Relaxed structures: P63/mmc Re(0001) on Ibam V6Si5(010)

11 cells of Re(0001) on 2 of V6Si5(010), with [5-4-10] along [100]; the film is strained by +3.3% and −4.3% in the plane and +0.2% along its normal. The learned potential PET-MAD placed the film on the substrate, for up to three pairs of terminations. DFT then relaxed up to 6 Å on each side of the interface, with the rest of the substrate held and the rest of the film rigid, and the same atoms of each slab alone.

The interface (Re66Si40V48), relaxed in r2SCAN+rVV10:
154
Lattice="0 7.4382 0 -9.5859 0 0 0 0 40.96" pbc="T T F"
Si -8.38 7.424 6.582
Si -3.587 7.424 6.582
Si -9.376 2.88 7.034
Si -4.583 2.88 7.034
Si -7.405 4.568 7.032
Si -2.612 4.568 7.032
V -7.005 1.919 7.234
V -2.212 1.919 7.234
V -4.99 5.519 7.237
V -0.197 5.519 7.237
V -4.834 0.894 8.601
V -0.041 0.894 8.601
V -7.144 6.542 8.609
V -2.351 6.542 8.609
V -5.991 3.72 9.022
V -1.198 3.72 9.022
V -8.387 3.722 9.155
V -3.594 3.722 9.155
Si -7.196 1.529 9.581
Si -2.403 1.529 9.581
Si -9.581 5.91 9.583
Si -4.788 5.91 9.583
Si -4.809 2.245 10.721
Si -0.016 2.245 10.721
Si -7.172 5.192 10.725
Si -2.379 5.192 10.725
V -8.388 0.001 11.105
V -5.99 0.001 11.109
V -3.595 0.001 11.105
V -1.198 0.001 11.109
V -7.189 2.871 11.836
V -2.397 2.871 11.836
V -4.793 4.567 11.836
V 0 4.567 11.836
Si -7.189 0.666 13.095
Si -2.397 0.666 13.095
V -4.793 1.837 13.066
V 0 1.837 13.066
V -7.189 5.601 13.066
V -2.397 5.601 13.066
Si -4.793 6.773 13.095
Si 0 6.773 13.095
Si -8.388 3.719 14.098
Si -5.991 3.719 14.098
Si -3.595 3.719 14.098
Si -1.198 3.719 14.098
Si -4.793 0.666 15.101
Si 0 0.666 15.101
V -7.189 1.837 15.13
V -2.397 1.837 15.13
V -4.793 5.601 15.13
V 0 5.601 15.13
Si -7.189 6.773 15.101
Si -2.397 6.773 15.101
V -7.185 4.58 16.337
V -2.403 4.555 16.337
V -0.003 2.836 16.371
V -4.789 2.866 16.367
V -8.384 0.01 17.102
V -5.99 0.018 17.096
V -3.59 0.001 17.089
V -1.186 0 17.087
Si -9.581 5.143 17.434
Si -2.403 2.236 17.502
Si -7.204 2.275 17.469
Si -4.793 5.193 17.489
Si -4.776 1.521 18.618
Si -7.143 5.906 18.624
Si -2.38 5.909 18.59
Si -0.014 1.534 18.669
V -8.39 3.731 19.137
V -5.991 3.695 19.12
V -3.605 3.718 19.123
V -1.198 3.722 19.107
V -9.484 6.526 19.445
V -7.229 0.914 19.551
V -4.717 6.567 19.624
V -2.436 0.852 19.671
V -4.63 2.071 20.977
V -2.617 5.51 20.953
V -7.422 5.585 21.049
V -9.482 1.85 21.149
Si -7.174 2.93 21.225
Si -2.215 2.908 21.178
Si -4.94 4.627 21.199
Si -0.182 4.613 21.186
Si -0.923 7.099 21.438
Si -5.982 0.114 21.497
Re -2.708 0.852 22.636
Re -3.533 3.589 23.124
Re -4.359 6.247 23.221
Re -6.176 4.107 23.287
Re -1.674 5.502 23.328
Re -5.233 1.467 23.433
Re -7.921 2.057 23.436
Re -8.741 4.787 23.402
Re -1.016 2.729 23.532
Re -7.052 6.816 23.529
Re -0.072 0.16 23.603
Re -3.587 1.96 25.367
Re -4.532 4.674 25.41
Re -2.751 6.732 25.367
Re -5.348 7.34 25.525
Re -6.248 2.627 25.579
Re -8.897 3.246 25.559
Re -1.97 4.041 25.577
Re -7.133 5.265 25.571
Re -0.135 5.932 25.63
Re -7.984 0.584 25.668
Re -1.077 1.25 25.689
Re -4.306 6.147 27.74
Re -9.56 0.097 27.842
Re -2.628 0.761 27.836
Re -5.199 1.446 27.752
Re -7.811 2.147 27.846
Re -0.85 2.82 27.827
Re -3.461 3.448 27.788
Re -6.053 4.165 27.827
Re -8.672 4.84 27.828
Re -1.734 5.528 27.787
Re -6.924 6.858 27.829
Re -8.015 0.576 30.007
Re -1.043 1.252 30.007
Re -3.658 1.928 30.007
Re -6.272 2.604 30.007
Re -8.886 3.28 30.007
Re -1.915 3.957 30.007
Re -4.529 4.633 30.007
Re -7.143 5.309 30.007
Re -0.172 5.985 30.007
Re -2.786 6.661 30.007
Re -5.401 7.338 30.007
Re -9.502 0.12 32.267
Re -2.53 0.796 32.267
Re -5.144 1.472 32.267
Re -7.759 2.148 32.267
Re -0.787 2.825 32.267
Re -3.402 3.501 32.267
Re -6.016 4.177 32.267
Re -8.63 4.853 32.267
Re -1.659 5.529 32.267
Re -4.273 6.205 32.267
Re -6.887 6.882 32.267
Re -8.008 0.577 34.403
Re -1.036 1.254 34.403
Re -3.65 1.93 34.403
Re -6.265 2.606 34.403
Re -8.879 3.282 34.403
Re -1.907 3.958 34.403
Re -4.522 4.635 34.403
Re -7.136 5.311 34.403
Re -0.165 5.987 34.403
Re -2.779 6.663 34.403
Re -5.393 7.339 34.403

The strained slab of P63/mmc Re(0001) alone (Re66), relaxed in r2SCAN+rVV10:
66
Lattice="0 7.4382 0 -9.5859 0 0 0 0 25.6" pbc="T T F"
Re -9.534 0.128 7.303
Re -2.563 0.804 7.303
Re -5.177 1.48 7.303
Re -7.792 2.156 7.303
Re -0.82 2.832 7.303
Re -3.434 3.508 7.303
Re -6.049 4.185 7.303
Re -8.663 4.861 7.303
Re -1.691 5.537 7.303
Re -4.306 6.213 7.303
Re -6.92 6.889 7.303
Re -8.046 0.583 9.412
Re -1.074 1.259 9.413
Re -3.689 1.935 9.413
Re -6.303 2.611 9.413
Re -8.917 3.287 9.412
Re -1.946 3.964 9.412
Re -4.56 4.64 9.413
Re -7.174 5.316 9.412
Re -0.203 5.992 9.412
Re -2.817 6.668 9.413
Re -5.431 7.345 9.412
Re -9.531 0.117 11.718
Re -2.56 0.793 11.718
Re -5.174 1.469 11.718
Re -7.789 2.145 11.718
Re -0.817 2.822 11.718
Re -3.431 3.498 11.718
Re -6.046 4.174 11.718
Re -8.66 4.85 11.718
Re -1.688 5.526 11.718
Re -4.303 6.203 11.718
Re -6.917 6.879 11.718
Re -8.007 0.585 13.91
Re -1.035 1.261 13.91
Re -3.65 1.937 13.91
Re -6.264 2.613 13.91
Re -8.878 3.289 13.91
Re -1.907 3.966 13.91
Re -4.521 4.642 13.91
Re -7.135 5.318 13.91
Re -0.164 5.994 13.91
Re -2.778 6.67 13.91
Re -5.392 7.347 13.91
Re -9.494 0.129 16.169
Re -2.522 0.805 16.169
Re -5.136 1.481 16.169
Re -7.751 2.157 16.169
Re -0.779 2.833 16.169
Re -3.393 3.51 16.169
Re -6.008 4.186 16.169
Re -8.622 4.862 16.169
Re -1.651 5.538 16.169
Re -4.265 6.214 16.169
Re -6.879 6.891 16.169
Re -8 0.586 18.305
Re -1.028 1.262 18.305
Re -3.642 1.939 18.305
Re -6.257 2.615 18.305
Re -8.871 3.291 18.305
Re -1.899 3.967 18.305
Re -4.514 4.644 18.305
Re -7.128 5.32 18.305
Re -0.157 5.996 18.305
Re -2.771 6.672 18.305
Re -5.385 7.348 18.305

The interface (Re66Si40V48), relaxed in r2SCAN+rVV10:
154
Lattice="0 7.4382 0 -9.5859 0 0 0 0 40.96" pbc="T T F"
Si -4.814 2.871 6.753
Si -0.021 2.871 6.753
Si -7.17 4.57 6.752
Si -2.377 4.57 6.752
V -7.204 1.885 7.005
V -2.411 1.885 7.005
V -9.569 5.549 7.002
V -4.776 5.549 7.002
V -4.794 0.887 8.299
V -0.001 0.887 8.299
V -7.191 6.549 8.3
V -2.398 6.549 8.3
V -8.385 3.719 8.796
V -5.99 3.718 8.809
V -3.592 3.719 8.796
V -1.197 3.718 8.809
Si -7.191 1.514 9.311
Si -2.398 1.514 9.311
Si -4.793 5.923 9.308
Si 0 5.923 9.308
Si -9.582 2.24 10.434
Si -4.789 2.24 10.434
Si -7.19 5.196 10.436
Si -2.397 5.196 10.436
V -8.388 7.437 10.826
V -5.991 7.437 10.826
V -3.595 7.437 10.826
V -1.198 7.437 10.826
V -7.188 2.872 11.579
V -2.395 2.872 11.579
V -9.585 4.564 11.581
V -4.792 4.564 11.581
Si -7.189 0.666 12.807
Si -2.397 0.666 12.807
V -4.793 1.837 12.778
V 0 1.837 12.778
V -7.189 5.601 12.778
V -2.397 5.601 12.778
Si -4.793 6.773 12.807
Si 0 6.773 12.807
Si -8.388 3.719 13.81
Si -5.991 3.719 13.81
Si -3.595 3.719 13.81
Si -1.198 3.719 13.81
Si -4.793 0.666 14.813
Si 0 0.666 14.813
V -7.189 1.837 14.842
V -2.397 1.837 14.842
V -4.793 5.601 14.842
V 0 5.601 14.842
Si -7.189 6.773 14.813
Si -2.397 6.773 14.813
V -4.793 2.871 16.071
V 0 2.871 16.071
V -7.189 4.567 16.071
V -2.397 4.567 16.071
V -8.386 7.437 16.799
V -6 7.435 16.802
V -3.599 7.43 16.798
V -1.197 7.432 16.798
Si -7.19 2.272 17.189
Si -2.4 2.254 17.193
Si -9.572 5.179 17.2
Si -4.812 5.168 17.187
Si -4.799 1.53 18.317
Si -0.002 1.535 18.314
Si -7.2 5.9 18.343
Si -2.392 5.896 18.316
V -3.607 3.72 18.83
V -1.198 3.719 18.849
V -8.389 3.705 18.871
V -5.994 3.712 18.908
V -7.199 0.929 19.273
V -2.395 0.886 19.292
V -4.809 6.514 19.263
V -9.568 6.552 19.318
V -4.808 2.034 20.699
V -0.124 2.04 20.693
V -2.35 5.293 20.698
V -7.145 5.518 20.772
Si -2.431 2.82 20.937
Si -9.449 4.623 20.969
Si -4.799 4.563 20.956
Si -7.294 2.916 21.053
Si -3.6 7.319 21.206
Si -5.957 0.08 21.28
Si -8.396 0.174 21.32
Si -1.241 7.339 21.294
Re -3.703 3.41 22.939
Re -1.04 3.993 23.017
Re -1.873 1.409 23.176
Re -8.812 1.961 23.19
Re -7.98 4.625 23.152
Re -2.736 6.107 23.221
Re -4.523 0.7 23.29
Re -6.226 2.631 23.293
Re -5.394 5.373 23.287
Re -0.13 6.683 23.406
Re -7.132 7.304 23.386
Re -0.785 2.462 25.299
Re -2.545 4.484 25.302
Re -6.041 1.1 25.443
Re -3.402 1.823 25.354
Re -7.768 3.125 25.441
Re -5.128 3.811 25.374
Re -9.546 5.108 25.39
Re -6.947 5.771 25.435
Re -4.308 6.521 25.431
Re -1.702 7.22 25.39
Re -8.663 0.448 25.474
Re -5.357 5.353 27.64
Re -2.738 6.006 27.639
Re -0.139 6.684 27.647
Re -4.469 0.623 27.664
Re -1.872 1.299 27.654
Re -8.849 1.983 27.683
Re -6.229 2.651 27.661
Re -3.619 3.329 27.689
Re -1.019 3.989 27.665
Re -7.982 4.681 27.689
Re -7.1 7.373 27.679
Re -8.643 0.416 29.86
Re -6.029 1.093 29.86
Re -3.414 1.769 29.86
Re -0.8 2.445 29.86
Re -7.772 3.121 29.86
Re -5.157 3.797 29.86
Re -2.543 4.473 29.86
Re -9.514 5.15 29.86
Re -6.9 5.826 29.86
Re -4.286 6.502 29.86
Re -1.671 7.178 29.86
Re -4.542 0.637 32.12
Re -1.928 1.313 32.12
Re -8.899 1.989 32.12
Re -6.285 2.665 32.12
Re -3.67 3.341 32.12
Re -1.056 4.018 32.12
Re -8.028 4.694 32.12
Re -5.413 5.37 32.12
Re -2.799 6.046 32.12
Re -0.185 6.722 32.12
Re -7.156 7.399 32.12
Re -8.65 0.418 34.256
Re -6.036 1.094 34.256
Re -3.422 1.77 34.256
Re -0.807 2.447 34.256
Re -7.779 3.123 34.256
Re -5.165 3.799 34.256
Re -2.55 4.475 34.256
Re -9.522 5.151 34.256
Re -6.907 5.828 34.256
Re -4.293 6.504 34.256
Re -1.679 7.18 34.256

The interface (Re66Si40V48), relaxed in r2SCAN+rVV10:
154
Lattice="0 7.4382 0 -9.5859 0 0 0 0 40.96" pbc="T T F"
Si -8.388 7.432 6.7
Si -5.992 7.436 6.692
Si -3.595 7.432 6.7
Si -1.199 7.436 6.692
Si -9.576 2.902 7.203
Si -4.783 2.902 7.203
Si -7.202 4.533 7.203
Si -2.409 4.533 7.203
V -7.185 1.952 7.397
V -2.392 1.952 7.397
V -4.801 5.478 7.398
V -0.008 5.478 7.398
V -9.584 0.916 8.763
V -4.791 0.916 8.763
V -7.188 6.521 8.765
V -2.395 6.521 8.765
V -8.387 3.721 9.277
V -5.99 3.719 9.269
V -3.594 3.721 9.277
V -1.197 3.719 9.269
Si -7.19 1.528 9.761
Si -2.397 1.528 9.761
Si -4.793 5.909 9.761
Si -0.001 5.909 9.761
Si -4.792 2.245 10.896
Si 0.001 2.245 10.896
Si -7.188 5.193 10.898
Si -2.395 5.193 10.898
V -8.389 0 11.282
V -5.99 0.001 11.282
V -3.596 0 11.282
V -1.197 0.001 11.282
V -7.189 2.871 12.009
V -2.397 2.871 12.009
V -4.793 4.567 12.009
V 0 4.567 12.009
V -4.793 1.837 13.238
V 0 1.837 13.238
V -7.189 5.601 13.238
V -2.397 5.601 13.238
Si -7.189 0.666 13.267
Si -2.397 0.666 13.267
Si -4.793 6.773 13.267
Si 0 6.773 13.267
Si -8.388 3.719 14.27
Si -5.991 3.719 14.27
Si -3.595 3.719 14.27
Si -1.198 3.719 14.27
Si -4.793 0.666 15.273
Si 0 0.666 15.273
V -7.189 1.837 15.302
V -2.397 1.837 15.302
V -4.793 5.601 15.302
V 0 5.601 15.302
Si -7.189 6.773 15.273
Si -2.397 6.773 15.273
V -9.582 2.873 16.535
V -4.785 2.876 16.523
V -7.18 4.568 16.539
V -2.394 4.562 16.515
V -3.595 0.003 17.247
V -5.993 0.011 17.267
V -8.383 7.435 17.271
V -1.191 7.43 17.262
Si -2.385 2.23 17.645
Si -4.798 5.208 17.649
Si -7.175 2.236 17.658
Si -9.578 5.204 17.662
Si -9.567 1.499 18.804
Si -4.799 1.526 18.8
Si -7.197 5.932 18.822
Si -2.382 5.914 18.778
V -8.377 3.7 19.242
V -3.583 3.725 19.194
V -1.181 3.702 19.245
V -5.994 3.742 19.269
V -2.388 0.819 19.822
V -7.184 0.857 19.807
V -9.569 6.579 19.837
V -4.798 6.62 19.832
V -0.198 2.034 21.143
V -4.814 1.784 21.212
Si -2.594 2.905 21.239
Si -4.563 4.561 21.242
V -7.008 5.391 21.172
V -2.281 5.67 21.174
Si -7.185 2.819 21.319
Si -9.535 4.558 21.287
Re -2.123 0.516 22.365
Re -4.991 6.876 22.391
Re -1.327 3.21 23.241
Re -9.139 0.983 23.286
Re -8.347 3.708 23.278
Re -5.756 4.205 23.283
Re -0.534 5.913 23.293
Re -6.469 1.549 23.36
Re -3.804 2.273 23.443
Re -3.208 5.154 23.415
Re -7.415 6.423 23.411
Re -1.248 1.498 25.282
Re -4.75 5.571 25.424
Re -2.09 6.278 25.441
Re -6.397 0.108 25.545
Re -3.823 0.728 25.475
Re -8.18 2.171 25.472
Re -5.538 2.837 25.522
Re -0.31 4.218 25.458
Re -7.305 4.833 25.467
Re -9.071 6.925 25.525
Re -2.922 3.569 25.559
Re -9.257 1.022 27.681
Re -6.644 1.685 27.728
Re -4.023 2.319 27.698
Re -1.398 3.015 27.709
Re -8.375 3.715 27.742
Re -5.754 4.383 27.734
Re -3.151 5.074 27.677
Re -0.549 5.731 27.7
Re -7.505 6.402 27.734
Re -2.248 0.36 27.761
Re -4.875 7.087 27.803
Re -6.427 0.129 29.922
Re -3.812 0.805 29.922
Re -1.198 1.482 29.922
Re -8.169 2.158 29.922
Re -5.555 2.834 29.922
Re -2.941 3.51 29.922
Re -0.327 4.186 29.922
Re -7.298 4.863 29.922
Re -4.684 5.539 29.922
Re -2.069 6.215 29.922
Re -9.041 6.891 29.922
Re -2.325 0.349 32.181
Re -9.297 1.026 32.181
Re -6.683 1.702 32.181
Re -4.068 2.378 32.181
Re -1.454 3.054 32.181
Re -8.426 3.73 32.181
Re -5.811 4.407 32.181
Re -3.197 5.083 32.181
Re -0.583 5.759 32.181
Re -7.554 6.435 32.181
Re -4.94 7.111 32.181
Re -6.434 0.131 34.318
Re -3.82 0.807 34.318
Re -1.205 1.483 34.318
Re -8.177 2.159 34.318
Re -5.562 2.836 34.318
Re -2.948 3.512 34.318
Re -0.334 4.188 34.318
Re -7.305 4.864 34.318
Re -4.691 5.541 34.318
Re -2.077 6.217 34.318
Re -9.048 6.893 34.318
